Relaxed structures: Fm-3m Ir(111) on P-3m1 Ta2C(0001)

4 cells of Ir(111) on 3 of Ta2C(0001), with [1-10] along [1-100]; the film is strained by −0.9% and −0.9% in the plane and +0.6% along its normal. The learned potential PET-MAD placed the film on the substrate, for up to three pairs of terminations. DFT then relaxed up to 6 Å on each side of the interface, with the rest of the substrate held and the rest of the film rigid, and the same atoms of each slab alone.

The interface (C9Ir24Ta18), relaxed in r2SCAN+rVV10:
51
Lattice="0 5.3739 0 -4.6539 -2.6869 0 0 0 40.32" pbc="T T F"
Ta -3.101 -1.787 7.291
Ta -4.653 0.9 7.291
Ta -1.55 0.9 7.291
C -4.649 -2.683 8.558
C -3.098 0.004 8.558
C -1.547 2.691 8.558
Ta -4.649 -0.892 9.803
Ta -1.546 -0.892 9.803
Ta -3.098 1.795 9.803
Ta -3.103 -1.791 12.219
Ta -1.551 0.896 12.219
Ta 0 3.583 12.219
C -3.103 0 13.471
C 0 0 13.471
C -1.551 2.687 13.471
Ta -1.551 -0.896 14.723
Ta -3.103 1.791 14.723
Ta 0 1.791 14.723
Ta -4.653 0.884 17.161
Ta -1.562 0.901 17.159
Ta -3.092 3.588 17.16
C -4.649 2.684 18.336
C -3.099 -0.005 18.435
C -1.546 2.687 18.447
Ta -4.647 -0.962 19.671
Ta -1.498 -0.858 19.672
Ta -3.147 1.812 19.673
Ir -2.204 1.283 21.932
Ir -4.616 2.666 21.888
Ir -4.604 0.061 21.958
Ir -2.344 3.94 21.962
Ir -3.854 -1.338 24.207
Ir -1.498 -0.054 24.207
Ir -3.792 1.355 24.21
Ir -1.494 2.667 24.199
Ir -3.051 -0.015 26.411
Ir -0.726 1.321 26.418
Ir -3.046 2.674 26.42
Ir -0.718 4.01 26.416
Ir -4.596 -0.011 28.645
Ir -2.269 1.333 28.645
Ir -4.596 2.676 28.645
Ir -2.269 4.02 28.645
Ir -3.818 -1.356 30.854
Ir -1.491 -0.013 30.854
Ir -3.818 1.331 30.854
Ir -1.491 2.674 30.854
Ir -3.041 -0.013 33.031
Ir -0.714 1.33 33.031
Ir -3.041 2.673 33.031
Ir -0.714 4.017 33.031

The strained slab of Fm-3m Ir(111) alone (Ir24), relaxed in r2SCAN+rVV10:
24
Lattice="0 5.3739 0 -4.6539 -2.6869 0 0 0 25.6" pbc="T T F"
Ir -4.341 -0.193 7.295
Ir -2.014 1.151 7.295
Ir -4.341 2.494 7.295
Ir -2.014 3.838 7.295
Ir -3.555 -1.517 9.473
Ir -1.228 -0.174 9.473
Ir -3.555 1.17 9.473
Ir -1.228 2.513 9.473
Ir -2.776 -0.167 11.686
Ir -0.449 1.176 11.686
Ir -2.776 2.52 11.686
Ir -0.449 3.863 11.686
Ir -4.334 -0.175 13.921
Ir -2.007 1.169 13.921
Ir -4.334 2.512 13.921
Ir -2.007 3.856 13.921
Ir -3.556 -1.52 16.13
Ir -1.229 -0.177 16.13
Ir -3.556 1.166 16.13
Ir -1.229 2.51 16.13
Ir -2.779 -0.178 18.307
Ir -0.452 1.166 18.307
Ir -2.779 2.509 18.307
Ir -0.452 3.853 18.307
